Relaxed structures from a DFT study of interstitial C at the Σ9 (221)[1-10] symmetric tilt grain boundary in CsCl-type RuAl

They can include metastable forms and reference structures, such as a clean host or a free molecule. Learned potentials proposed many of the starting structures, and made any amorphous part.

A periodic cell (Al72CRu72), relaxed in r2SCAN with the first 21 atoms held:
145
Lattice="6.328 6.328 0 -6.328 6.328 0 0 0 24.4298" pbc="T T T"
Al 0 2.816 0
Ru -2.109 4.213 0
Ru 2.109 4.213 0
Al -4.219 5.723 0
Al 0 5.723 0
Al 4.219 5.723 0
Al -2.109 9.144 0
Al 2.109 9.144 0
Ru 0 10.541 0
Ru -4.219 7.875 1.265
Ru 0 7.875 1.265
Ru 4.219 7.875 1.265
Al -2.109 6.27 1.67
Al 2.109 6.27 1.67
Al 0 12.598 1.67
Al -2.109 6.27 22.76
Al 2.109 6.27 22.76
Al 0 12.598 22.76
Ru -4.219 7.875 23.165
Ru 0 7.875 23.165
Ru 4.219 7.875 23.165
Ru -4.213 4.907 2.184
Ru 0.005 4.908 2.184
Ru 4.224 4.908 2.183
Al -2.101 3.626 2.643
Al 2.117 3.626 2.642
Al 0.007 9.955 2.642
Ru 0.01 2.122 2.932
Ru -2.1 8.449 2.931
Ru 2.118 8.451 2.929
Al -4.208 7.013 3.672
Al 0.01 7.016 3.674
Al 4.23 7.016 3.672
Ru 2.12 5.645 4.145
Ru -2.099 5.642 4.154
Ru 0.011 11.97 4.155
Al 0.012 4.201 4.634
Al -2.098 10.529 4.632
Al 2.121 10.53 4.634
Ru -2.099 2.825 5.078
Ru 2.123 2.822 5.074
Ru 0.015 9.156 5.076
Al 0.014 1.456 5.543
Al -2.094 7.784 5.54
Al 2.122 7.781 5.538
Ru -4.203 6.34 6.093
Ru 0.011 6.342 6.092
Ru 4.239 6.342 6.091
Al -2.092 4.895 6.643
Al 2.126 4.905 6.609
Al 0.018 11.223 6.648
Ru 0.016 3.522 7.098
Ru 2.128 9.848 7.101
Ru -2.089 9.853 7.098
Al -2.086 2.146 7.559
Al 2.127 2.145 7.555
Al 0.017 8.475 7.553
Ru 0.024 0.71 8.042
Ru -2.094 7.038 8.034
Ru 2.133 7.038 8.03
Al -4.195 5.648 8.514
Al 0.016 5.668 8.516
Al 4.243 5.67 8.515
Ru 2.132 4.251 9.134
Ru -2.097 4.219 9.233
Ru 0.032 10.548 9.249
Al 0.047 2.752 9.543
Al 2.138 9.028 9.548
Al -2.109 9.065 9.542
Ru -4.197 7.746 10.024
Ru 0.015 7.773 10.009
Ru 4.262 7.78 10.037
Al 0.035 0.084 10.531
Al -2.096 6.392 10.519
Al 2.139 6.371 10.511
Ru -4.217 4.763 10.928
Ru -0.031 4.832 10.93
Ru 4.324 4.819 10.929
Al 2.202 3.53 11.594
Al -2.084 3.509 12.107
Ru 0.111 2.175 12.246
Al -4.172 6.872 12.205
Al 4.231 6.943 12.217
Al 0.016 6.951 12.196
Ru -2.106 8.443 12.204
Ru 2.126 8.445 12.218
Al 0.015 9.836 12.296
Ru 0.002 4.735 13.475
Ru -4.203 4.771 13.497
Ru 4.238 4.782 13.456
C 1.262 3.207 13.657
Al 6.303 6.338 13.896
Al -2.13 6.397 13.89
Al 2.115 6.369 13.9
Ru -0.01 7.706 14.397
Ru 4.196 7.736 14.412
Ru -4.288 7.794 14.382
Al -2.091 9.033 14.866
Al 2.083 9.015 14.882
Al -0.168 2.697 15.063
Ru -2.16 4.222 15.184
Ru 2.111 4.178 15.198
Ru -0.003 10.524 15.191
Al -4.251 5.627 15.922
Al -0.033 5.627 15.9
Al 4.22 5.633 15.89
Ru -0.015 0.663 16.407
Ru -2.148 7.018 16.367
Ru 2.093 6.981 16.383
Al 2.089 2.111 16.898
Al -0.02 8.446 16.861
Al 4.184 8.444 16.895
Ru -2.137 9.832 17.309
Ru 2.09 9.823 17.325
Ru -0.014 3.517 17.371
Al -2.135 4.884 17.78
Al 2.098 4.885 17.826
Al -0.02 11.183 17.792
Ru -4.239 6.316 18.346
Ru -0.021 6.32 18.328
Ru 4.21 6.316 18.334
Al -0.017 1.436 18.898
Al -2.126 7.766 18.875
Al 2.098 7.759 18.881
Ru -0.013 9.131 19.347
Ru -2.122 2.815 19.356
Ru 2.095 2.807 19.36
Al -0.011 4.195 19.818
Al -2.12 10.511 19.791
Al 2.095 10.507 19.797
Ru -2.123 5.633 20.274
Ru 2.102 5.634 20.287
Ru -0.01 11.956 20.278
Al -4.23 7.004 20.762
Al -0.011 7.004 20.753
Al 4.21 7.005 20.753
Ru -0.01 2.114 21.504
Ru -2.116 8.442 21.498
Ru 2.104 8.442 21.499
Al -2.117 3.623 21.788
Al 2.104 3.621 21.79
Al -0.006 9.946 21.783
Ru -4.223 4.9 22.248
Ru 4.215 4.901 22.246
Ru -0.005 4.903 22.252

A periodic cell (Al72CRu72), relaxed in r2SCAN with the first 21 atoms held:
145
Lattice="6.328 6.328 0 -6.328 6.328 0 0 0 24.4298" pbc="T T T"
Al 0 2.816 0
Ru -2.109 4.213 0
Ru 2.109 4.213 0
Al -4.219 5.723 0
Al 0 5.723 0
Al 4.219 5.723 0
Al -2.109 9.144 0
Al 2.109 9.144 0
Ru 0 10.541 0
Ru -4.219 7.875 1.265
Ru 0 7.875 1.265
Ru 4.219 7.875 1.265
Al -2.109 6.27 1.67
Al 2.109 6.27 1.67
Al 0 12.598 1.67
Al -2.109 6.27 22.76
Al 2.109 6.27 22.76
Al 0 12.598 22.76
Ru -4.219 7.875 23.165
Ru 0 7.875 23.165
Ru 4.219 7.875 23.165
Ru -4.218 4.904 2.182
Ru -0.001 4.904 2.18
Ru 4.221 4.904 2.18
Al -2.109 3.624 2.644
Al 2.111 3.621 2.634
Al 0.002 9.951 2.644
Ru -0.004 2.118 2.932
Ru -2.101 8.446 2.933
Ru 2.111 8.445 2.926
Al -4.218 7.007 3.667
Al -0.004 7.008 3.679
Al 4.224 7.008 3.678
Ru 2.11 5.644 4.121
Ru -2.111 5.633 4.157
Ru 0.002 11.961 4.156
Al -0.001 4.198 4.629
Al -2.108 10.525 4.629
Al 2.109 10.51 4.632
Ru -2.113 2.816 5.079
Ru 2.109 2.811 5.057
Ru 0.003 9.144 5.079
Al 0.003 1.446 5.542
Al -2.113 7.774 5.542
Al 2.109 7.771 5.536
Ru -4.219 6.308 6.081
Ru -0.011 6.337 6.106
Ru 4.229 6.336 6.105
Al 2.109 4.922 6.523
Al -2.107 4.88 6.653
Al -0.002 11.208 6.653
Ru 0.006 3.514 7.091
Ru -2.115 9.842 7.091
Ru 2.11 9.842 7.115
Al -4.219 8.398 7.515
Al -2.108 2.139 7.568
Al -0.002 8.467 7.569
Ru -0.015 0.689 8.041
Ru -2.096 7.016 8.041
Ru 2.109 7.019 8.021
Al -4.22 5.655 8.523
Al -0.018 5.632 8.558
Al 4.235 5.634 8.558
Ru 2.109 4.18 8.99
Ru -2.087 4.218 9.265
Ru -0.027 10.547 9.264
Al -0.004 2.713 9.532
Al -2.108 9.041 9.531
Al 2.106 9.064 9.55
Ru -4.22 7.741 10.002
Ru -0.017 7.752 10.045
Ru 4.234 7.753 10.044
Al 0.004 0.048 10.535
Al -2.114 6.378 10.534
Al 2.108 6.529 10.476
C 2.109 4.496 10.898
Ru 0.206 4.716 11.029
Ru 4.014 4.717 11.028
Ru -4.215 4.794 10.952
Al -2.114 3.503 12.084
Al 0.002 9.831 12.07
Ru -0.018 2.093 12.241
Al -4.22 6.943 12.211
Al 0.007 6.916 12.24
Al 4.208 6.917 12.24
Ru -2.094 8.421 12.242
Ru 2.107 8.44 12.24
Al 2.108 3.429 12.769
Ru -4.221 4.771 13.48
Ru -0.089 4.788 13.564
Ru 4.307 4.787 13.562
Al 0.018 0.066 13.905
Al -2.13 6.393 13.906
Al 2.109 6.375 13.949
Ru -4.219 7.723 14.43
Ru -0.006 7.746 14.434
Ru 4.224 7.747 14.433
Al 0.021 2.698 14.901
Al -2.131 9.026 14.901
Al 2.109 9.027 14.88
Ru -2.115 4.2 15.173
Ru 0.006 10.528 15.172
Ru 2.109 4.234 15.256
Al -4.219 5.621 15.912
Al 0.004 5.661 15.943
Al 4.214 5.661 15.941
Ru 0.007 0.684 16.406
Ru -2.118 7.013 16.406
Ru 2.109 7.033 16.421
Al -2.102 2.135 16.884
Al 2.109 2.136 16.883
Al -0.008 8.462 16.884
Ru 0.001 3.51 17.332
Ru -2.112 9.839 17.332
Ru 2.108 9.835 17.33
Al -2.108 4.874 17.787
Al 2.109 4.889 17.816
Al -0.003 11.201 17.787
Ru -4.219 6.323 18.335
Ru -0.005 6.331 18.351
Ru 4.223 6.331 18.351
Al 0.002 1.449 18.894
Al -2.112 7.777 18.895
Al 2.108 7.776 18.906
Ru -2.11 2.816 19.357
Ru 2.109 2.813 19.358
Ru 0 9.145 19.357
Al 0 4.19 19.8
Al -2.111 10.518 19.8
Al 2.108 10.52 19.799
Ru -2.11 5.635 20.276
Ru 2.108 5.637 20.285
Ru -0.001 11.963 20.276
Al -4.22 7.007 20.757
Al -0.002 7.011 20.764
Al 4.219 7.011 20.764
Ru 0 2.118 21.502
Ru -2.113 8.446 21.501
Ru 2.108 8.448 21.506
Al -2.109 3.624 21.789
Al 2.108 3.624 21.79
Al -0.002 9.952 21.789
Ru -4.219 4.905 22.247
Ru -0.001 4.904 22.248
Ru 4.218 4.904 22.248

A periodic cell (Al72CRu72), relaxed in r2SCAN with the first 21 atoms held:
145
Lattice="6.328 6.328 0 -6.328 6.328 0 0 0 24.4298" pbc="T T T"
Al 0 2.816 0
Ru -2.109 4.213 0
Ru 2.109 4.213 0
Al -4.219 5.723 0
Al 0 5.723 0
Al 4.219 5.723 0
Al -2.109 9.144 0
Al 2.109 9.144 0
Ru 0 10.541 0
Ru -4.219 7.875 1.265
Ru 0 7.875 1.265
Ru 4.219 7.875 1.265
Al -2.109 6.27 1.67
Al 2.109 6.27 1.67
Al 0 12.598 1.67
Al -2.109 6.27 22.76
Al 2.109 6.27 22.76
Al 0 12.598 22.76
Ru -4.219 7.875 23.165
Ru 0 7.875 23.165
Ru 4.219 7.875 23.165
Ru -4.218 4.906 2.184
Ru -0.002 4.908 2.18
Ru 4.222 4.908 2.18
Al -2.109 3.627 2.644
Al 2.11 3.626 2.628
Al 0.002 9.954 2.644
Ru -0.004 2.122 2.93
Ru -2.102 8.45 2.93
Ru 2.111 8.452 2.925
Al -4.218 7.009 3.666
Al -0.006 7.018 3.684
Al 4.226 7.018 3.683
Ru 2.109 5.658 4.109
Ru -2.112 5.642 4.154
Ru 0.003 11.97 4.154
Al -0.001 4.211 4.622
Al -2.108 10.539 4.622
Al 2.109 10.525 4.64
Ru 2.109 2.816 5.047
Ru -2.114 2.829 5.08
Ru 0.004 9.157 5.081
Al 0.002 1.452 5.547
Al -2.112 7.781 5.546
Al 2.109 7.781 5.54
Ru -4.218 6.333 6.087
Ru -0.016 6.349 6.11
Ru 4.234 6.349 6.109
Al 2.109 4.936 6.477
Al -2.115 4.903 6.652
Al 0.006 11.231 6.652
Ru -0.003 3.533 7.073
Ru -2.107 9.861 7.073
Ru 2.11 9.855 7.123
Al 2.109 2.111 7.517
Al -2.113 2.147 7.572
Al 0.004 8.475 7.572
Ru 2.109 7.018 8.021
Ru 0.008 0.715 8.063
Ru -2.118 7.042 8.062
Al -4.22 5.677 8.527
Al -0.03 5.635 8.573
Al 4.247 5.635 8.573
Ru 2.109 4.248 8.943
Ru -2.101 4.238 9.248
Ru -0.01 10.566 9.246
Al -0.079 2.747 9.496
Al -2.032 9.075 9.496
Al 2.108 9.054 9.561
Ru 0.001 7.733 10.051
Ru 4.217 7.734 10.051
Ru -4.219 7.975 10.108
Al 0.026 0.074 10.534
Al -2.136 6.404 10.532
Al 2.109 6.423 10.474
C 2.106 3.655 10.775
Ru 0.285 4.675 11.03
Ru 3.931 4.673 11.03
Ru -4.215 4.811 10.953
Al -0.043 9.839 11.942
Al -2.068 3.51 11.952
Al -4.22 6.897 12.237
Al 0.013 6.898 12.237
Al 4.205 6.897 12.236
Ru 2.108 8.464 12.231
Ru -0.012 2.07 12.262
Ru -2.099 8.397 12.262
Al 2.109 3.436 12.872
Ru -4.221 4.729 13.5
Ru -0.092 4.774 13.549
Ru 4.31 4.774 13.549
Al 0.017 0.041 13.909
Al 2.109 6.341 13.943
Al -2.128 6.369 13.91
Ru -4.219 7.705 14.443
Ru -0.005 7.723 14.434
Ru 4.222 7.724 14.433
Al 0.021 2.689 14.907
Al -2.13 9.017 14.907
Al 2.109 8.993 14.891
Ru -2.118 4.179 15.177
Ru 0.009 10.507 15.178
Ru 2.109 4.222 15.3
Al -4.218 5.602 15.918
Al 0.002 5.642 15.942
Al 4.216 5.642 15.941
Ru 0.006 0.669 16.408
Ru -2.115 6.997 16.409
Ru 2.109 7.012 16.425
Al -2.103 2.118 16.886
Al 2.109 2.121 16.893
Al -0.007 8.446 16.887
Ru -0.001 3.496 17.338
Ru -2.11 9.824 17.338
Ru 2.108 9.82 17.335
Al -2.109 4.861 17.79
Al 2.109 4.877 17.831
Al -0.002 11.188 17.791
Ru -4.219 6.312 18.339
Ru -0.006 6.319 18.354
Ru 4.224 6.319 18.353
Al 0.001 1.439 18.898
Al -2.111 7.767 18.897
Al 2.109 7.764 18.908
Ru -2.111 2.807 19.36
Ru 2.109 2.803 19.364
Ru 0.001 9.134 19.36
Al 0 4.181 19.804
Al -2.11 10.509 19.804
Al 2.109 10.511 19.802
Ru -2.11 5.627 20.278
Ru 2.109 5.63 20.289
Ru -0.001 11.956 20.278
Al -4.219 6.999 20.76
Al -0.002 7.004 20.766
Al 4.219 7.004 20.766
Ru 0.001 2.114 21.503
Ru -2.112 8.441 21.503
Ru 2.108 8.444 21.506
Al -2.109 3.621 21.79
Al 2.109 3.621 21.793
Al -0.002 9.949 21.79
Ru -4.219 4.901 22.25
Ru -0.001 4.9 22.251
Ru 4.219 4.901 22.251

A periodic cell (Al72CRu72), relaxed in r2SCAN with the first 21 atoms held:
145
Lattice="6.328 6.328 0 -6.328 6.328 0 0 0 24.4298" pbc="T T T"
Al 0 2.816 0
Ru -2.109 4.213 0
Ru 2.109 4.213 0
Al -4.219 5.723 0
Al 0 5.723 0
Al 4.219 5.723 0
Al -2.109 9.144 0
Al 2.109 9.144 0
Ru 0 10.541 0
Ru -4.219 7.875 1.265
Ru 0 7.875 1.265
Ru 4.219 7.875 1.265
Al -2.109 6.27 1.67
Al 2.109 6.27 1.67
Al 0 12.598 1.67
Al -2.109 6.27 22.76
Al 2.109 6.27 22.76
Al 0 12.598 22.76
Ru -4.219 7.875 23.165
Ru 0 7.875 23.165
Ru 4.219 7.875 23.165
Ru -4.213 4.9 2.182
Ru 0.004 4.901 2.183
Ru 4.224 4.903 2.178
Al -2.102 3.618 2.646
Al 2.117 3.621 2.639
Al 0.009 9.951 2.642
Ru 0.009 2.114 2.933
Ru -2.098 8.442 2.927
Ru 2.117 8.441 2.931
Al -4.207 7.003 3.668
Al 0.009 7.004 3.678
Al 4.23 7.002 3.677
Ru 2.116 5.633 4.143
Ru -2.099 5.626 4.151
Ru 0.014 11.961 4.155
Al 0.011 4.182 4.639
Al -2.098 10.522 4.612
Al 2.123 10.506 4.634
Ru -2.096 2.803 5.082
Ru 2.123 2.806 5.07
Ru 0.013 9.141 5.074
Al -2.092 7.762 5.532
Al 2.122 7.757 5.549
Al 0.017 1.436 5.556
Ru -4.197 6.314 6.084
Ru 0.01 6.313 6.096
Ru 4.24 6.318 6.102
Al -2.088 4.852 6.638
Al 2.121 4.882 6.603
Al 0.027 11.209 6.65
Ru 0.028 3.5 7.121
Ru -2.095 9.841 7.06
Ru 2.129 9.819 7.105
Al -4.198 8.436 7.532
Al 0.036 8.441 7.535
Al -2.089 2.114 7.568
Ru -2.094 6.987 8.024
Ru 2.126 6.977 8.048
Ru 0.04 0.687 8.064
Al -4.186 5.623 8.507
Al -0.002 5.63 8.539
Al 4.253 5.624 8.53
Ru -2.106 4.192 9.238
Ru 2.108 4.174 9.233
Ru 0.051 10.544 9.245
Al -1.941 9.021 9.367
Al 2.136 9.012 9.549
Al -0.018 2.701 9.565
Ru 0.023 7.731 10.018
Ru 4.229 7.702 10.032
Ru -4.149 7.789 10.047
Al 0.021 0.064 10.54
Al -2.084 6.335 10.534
Al 2.104 6.366 10.531
C 2.957 3.202 10.773
Ru -4.231 4.768 10.934
Ru 4.217 4.732 10.956
Ru -0.019 4.779 10.974
Al -2.124 3.505 12.138
Ru -0.004 2.111 12.225
Al -4.267 6.87 12.224
Al -0.012 6.94 12.213
Al 4.203 6.947 12.234
Ru 2.092 8.441 12.212
Ru -2.221 8.501 12.182
Al -0.024 9.835 12.325
Al 2.016 3.528 12.836
Ru -4.216 4.761 13.501
Ru -0.104 4.818 13.502
Ru 4.252 4.829 13.501
Al -0.012 0.062 13.911
Al -2.143 6.41 13.9
Al 2.08 6.37 13.919
Ru -4.239 7.745 14.405
Ru -0.043 7.778 14.393
Ru 4.204 7.771 14.421
Al 0 2.735 14.888
Al 2.081 9.027 14.882
Al -2.157 9.078 14.889
Ru -2.14 4.218 15.18
Ru -0.013 10.546 15.196
Ru 2.087 4.251 15.294
Al -4.242 5.646 15.915
Al -0.023 5.669 15.915
Al 4.203 5.668 15.915
Ru -0.014 0.709 16.397
Ru -2.132 7.037 16.389
Ru 2.086 7.037 16.4
Al -2.125 2.147 16.877
Al 2.093 2.145 16.875
Al -0.022 8.473 16.871
Ru -0.019 3.525 17.332
Ru 2.092 9.848 17.329
Ru -2.124 9.85 17.333
Al -2.126 4.894 17.782
Al 2.094 4.903 17.82
Al -0.016 11.221 17.786
Ru -4.233 6.338 18.336
Ru -0.019 6.34 18.34
Ru 4.208 6.341 18.338
Al -0.014 1.456 18.89
Al -2.122 7.783 18.887
Al 2.097 7.78 18.893
Ru -2.124 2.826 19.354
Ru 2.097 2.82 19.355
Ru -0.01 9.151 19.351
Al -0.011 4.199 19.798
Al -2.12 10.527 19.797
Al 2.098 10.528 19.796
Ru -2.12 5.641 20.274
Ru 2.099 5.643 20.284
Ru -0.01 11.969 20.275
Al -4.228 7.013 20.758
Al -0.011 7.016 20.758
Al 4.21 7.016 20.757
Ru -0.007 2.12 21.5
Ru -2.117 8.449 21.498
Ru 2.102 8.45 21.502
Al -2.115 3.626 21.788
Al 2.103 3.626 21.788
Al -0.007 9.954 21.786
Ru -4.223 4.907 22.246
Ru -0.005 4.907 22.247
Ru 4.215 4.908 22.246

A periodic cell (Al72CRu72), relaxed in r2SCAN with the first 21 atoms held:
145
Lattice="6.328 6.328 0 -6.328 6.328 0 0 0 24.4298" pbc="T T T"
Al 0 2.816 0
Ru -2.109 4.213 0
Ru 2.109 4.213 0
Al -4.219 5.723 0
Al 0 5.723 0
Al 4.219 5.723 0
Al -2.109 9.144 0
Al 2.109 9.144 0
Ru 0 10.541 0
Ru -4.219 7.875 1.265
Ru 0 7.875 1.265
Ru 4.219 7.875 1.265
Al -2.109 6.27 1.67
Al 2.109 6.27 1.67
Al 0 12.598 1.67
Al -2.109 6.27 22.76
Al 2.109 6.27 22.76
Al 0 12.598 22.76
Ru -4.219 7.875 23.165
Ru 0 7.875 23.165
Ru 4.219 7.875 23.165
Ru -4.218 4.906 2.186
Ru 0 4.906 2.186
Ru 4.219 4.903 2.176
Al -2.108 3.62 2.641
Al 2.113 3.625 2.65
Al -0.001 9.953 2.65
Ru 0.012 2.122 2.934
Ru -2.107 8.444 2.937
Ru 2.101 8.45 2.935
Al -4.212 7.014 3.683
Al -0.005 7.014 3.683
Al 4.22 7.022 3.65
Ru 2.108 5.648 4.146
Ru 0.002 11.976 4.146
Ru -2.109 5.627 4.153
Al 0.009 4.192 4.641
Al -2.109 10.535 4.616
Al 2.102 10.52 4.64
Ru -2.109 2.82 5.078
Ru 2.138 2.825 5.099
Ru -0.028 9.154 5.099
Al 0.012 1.455 5.546
Al 2.098 7.782 5.547
Al -2.109 7.747 5.554
Ru 4.22 6.351 6.049
Ru -4.211 6.323 6.104
Ru -0.007 6.323 6.103
Al -2.108 4.871 6.649
Al 2.102 4.927 6.605
Al 0.008 11.254 6.606
Ru 0.025 3.514 7.12
Ru 2.086 9.843 7.12
Ru -2.109 9.858 7.163
Al -2.109 2.177 7.552
Al -4.205 8.422 7.559
Al -0.012 8.423 7.56
Ru 0.04 0.723 8.051
Ru -2.108 6.989 8.061
Ru 2.07 7.051 8.051
Al -4.211 5.627 8.55
Al -0.008 5.625 8.55
Al 4.219 6 8.46
C -2.111 10.484 9.05
Ru 2.201 4.192 9.115
Ru -0.092 10.521 9.117
Ru -2.11 4.196 9.227
Al 0.013 2.727 9.575
Al 2.095 9.056 9.575
Al -2.109 8.717 9.812
Ru -4.271 7.704 10.057
Ru 0.052 7.704 10.057
Ru 4.218 7.814 10.085
Al -2.108 6.245 10.615
Al 2.138 6.326 10.553
Al 6.3 6.325 10.554
Ru 4.217 4.734 11.024
Ru -4.277 4.76 10.968
Ru 0.067 4.759 10.968
Al -2.109 3.521 12.121
Ru -0.001 2.108 12.241
Al -4.238 6.894 12.246
Al 0.019 6.894 12.246
Al 4.218 6.926 12.248
Ru 2.109 8.436 12.242
Al -0.015 9.821 12.241
Al 2.125 3.492 12.261
Ru -2.109 8.38 12.292
Ru -4.219 4.749 13.512
Ru -0.003 4.75 13.512
Ru 4.22 4.789 13.543
Al 0.004 0.047 13.919
Al -2.11 6.349 13.921
Al 2.105 6.374 13.92
Ru -4.216 7.733 14.43
Ru -0.003 7.732 14.43
Ru 4.219 7.728 14.44
Al 0.004 2.682 14.891
Al -2.109 9.016 14.9
Al 2.106 9.009 14.892
Ru -2.109 4.182 15.178
Ru 2.111 4.199 15.182
Ru -0.001 10.527 15.182
Al -4.216 5.629 15.915
Al -0.002 5.63 15.916
Al 4.219 5.64 15.941
Ru 0.004 0.678 16.409
Ru -2.109 7.004 16.407
Ru 2.106 7.006 16.41
Al -2.109 2.121 16.887
Al 2.11 2.126 16.88
Al -0.001 8.453 16.881
Ru 0 3.499 17.325
Ru -2.11 9.828 17.328
Ru 2.108 9.827 17.326
Al -2.109 4.864 17.785
Al 2.109 4.867 17.79
Al 0 11.195 17.79
Ru -4.218 6.318 18.337
Ru -0.001 6.318 18.338
Ru 4.219 6.319 18.35
Al 0 1.442 18.896
Al -2.109 7.769 18.895
Al 2.109 7.77 18.896
Ru -2.109 2.809 19.356
Ru 2.109 2.808 19.354
Ru 0 9.136 19.354
Al 0 4.185 19.797
Al -2.11 10.511 19.8
Al 2.108 10.513 19.797
Ru -2.11 5.63 20.274
Ru 2.109 5.631 20.276
Ru 0 11.958 20.276
Al -4.219 7.004 20.758
Al -0.001 7.004 20.758
Al 4.218 7.006 20.764
Ru 0.001 2.115 21.502
Ru -2.11 8.442 21.501
Ru 2.107 8.444 21.503
Al -2.11 3.622 21.788
Al 2.109 3.622 21.787
Al -0.001 9.95 21.787
Ru -4.219 4.902 22.248
Ru 0 4.902 22.247
Ru 4.218 4.902 22.248

A periodic cell (Al72CRu72), relaxed in r2SCAN with the first 21 atoms held:
145
Lattice="6.328 6.328 0 -6.328 6.328 0 0 0 24.4298" pbc="T T T"
Al 0 2.816 0
Ru -2.109 4.213 0
Ru 2.109 4.213 0
Al -4.219 5.723 0
Al 0 5.723 0
Al 4.219 5.723 0
Al -2.109 9.144 0
Al 2.109 9.144 0
Ru 0 10.541 0
Ru -4.219 7.875 1.265
Ru 0 7.875 1.265
Ru 4.219 7.875 1.265
Al -2.109 6.27 1.67
Al 2.109 6.27 1.67
Al 0 12.598 1.67
Al -2.109 6.27 22.76
Al 2.109 6.27 22.76
Al 0 12.598 22.76
Ru -4.219 7.875 23.165
Ru 0 7.875 23.165
Ru 4.219 7.875 23.165
Ru -4.212 4.908 2.184
Ru 0.007 4.908 2.184
Ru 4.225 4.907 2.182
Al -2.099 3.627 2.639
Al 2.12 3.625 2.643
Al 0.009 9.954 2.641
Ru 0.013 2.122 2.927
Ru -2.097 8.447 2.927
Ru 2.121 8.45 2.927
Al -4.205 7.013 3.674
Al 0.014 7.013 3.673
Al 4.233 7.016 3.665
Ru -2.096 5.64 4.154
Ru 2.123 5.641 4.152
Ru 0.014 11.969 4.152
Al 0.017 4.198 4.633
Al -2.094 10.521 4.629
Al 2.124 10.527 4.634
Ru -2.092 2.825 5.07
Ru 2.126 2.821 5.076
Ru 0.018 9.15 5.075
Al 0.018 1.454 5.534
Al -2.091 7.781 5.536
Al 2.127 7.783 5.533
Ru -4.198 6.333 6.097
Ru 0.019 6.334 6.093
Ru 4.239 6.335 6.074
Al -2.087 4.883 6.646
Al 2.131 4.889 6.636
Al 0.022 11.215 6.639
Ru 0.025 3.516 7.103
Ru -2.086 9.845 7.099
Ru 2.131 9.845 7.104
Al -2.084 2.139 7.529
Al 0.021 8.473 7.549
Al 2.137 2.145 7.553
Ru 0.034 0.698 8.025
Ru -2.084 7.023 8.027
Ru 2.13 7.033 8.022
Al -4.189 5.645 8.525
Al 0.026 5.65 8.516
Al 4.243 5.667 8.475
Ru 2.141 4.231 9.227
Ru 0.023 10.554 9.245
Ru -2.078 4.198 9.252
Al 0.048 2.71 9.539
Al -2.083 9.048 9.527
Al 2.129 9.044 9.544
Ru -4.182 7.757 10.008
Ru 0.03 7.756 9.999
Ru 4.254 7.762 9.969
Al 0.052 0.076 10.521
Al -2.075 6.371 10.51
Al 2.14 6.398 10.511
Ru -4.166 4.782 10.941
Ru 0.019 4.772 10.927
Ru 4.267 4.841 10.869
Al 2.178 3.531 12.039
Ru -2.06 8.408 12.12
Al 0.021 9.871 12.123
Ru 0.062 2.136 12.212
Al -4.175 6.936 12.201
Al 0.061 6.911 12.18
Al 4.256 7.025 12.163
Ru 2.135 8.473 12.197
Al -2.069 3.54 12.391
Ru 4.226 4.885 13.354
Ru -4.218 4.81 13.487
Ru 0.111 4.766 13.475
Al -2.044 6.336 13.82
Al -0.001 0.057 13.85
Al 2.179 6.34 13.854
Ru 0.101 7.677 14.383
Ru -4.183 7.765 14.431
Ru 4.239 7.764 14.38
Al -1.761 9.138 14.46
Al -0.013 2.721 14.876
Al 2.154 9.039 14.869
Ru -2.097 4.248 15.205
Ru 0.09 10.576 15.196
Ru 2.201 4.129 15.271
Al 4.245 5.635 15.844
C -3.125 8.841 15.82
Al 0.004 5.632 15.893
Al -4.193 5.655 15.93
Ru -2.129 7.147 16.303
Ru -0.036 0.664 16.356
Ru 2.13 6.984 16.355
Al 0.049 8.467 16.838
Al -2.121 2.127 16.854
Al 1.84 2.018 17.127
Ru -0.054 3.535 17.334
Ru -2.157 9.809 17.288
Ru 2.117 9.838 17.317
Al -2.128 4.917 17.779
Al 2.069 4.901 17.826
Al 0.002 11.208 17.777
Ru -0.035 6.346 18.303
Ru 4.209 6.294 18.306
Ru -4.224 6.28 18.378
Al -0.047 1.425 18.912
Al -2.132 7.757 18.901
Al 2.097 7.758 18.863
Ru -2.125 2.811 19.343
Ru -0.031 9.145 19.318
Ru 2.095 2.828 19.409
Al -0.021 4.209 19.796
Al -2.121 10.529 19.808
Al 2.092 10.481 19.811
Ru -2.125 5.631 20.28
Ru 2.093 5.639 20.284
Ru -0.009 11.952 20.278
Al -0.016 7.011 20.741
Al 4.208 7.003 20.74
Al -4.234 7.001 20.775
Ru -0.012 2.121 21.507
Ru -2.119 8.447 21.501
Ru 2.102 8.436 21.494
Al -2.12 3.62 21.784
Al 2.101 3.637 21.819
Al -0.005 9.942 21.777
Ru -0.01 4.908 22.248
Ru 4.219 4.907 22.249
Ru -4.225 4.899 22.252
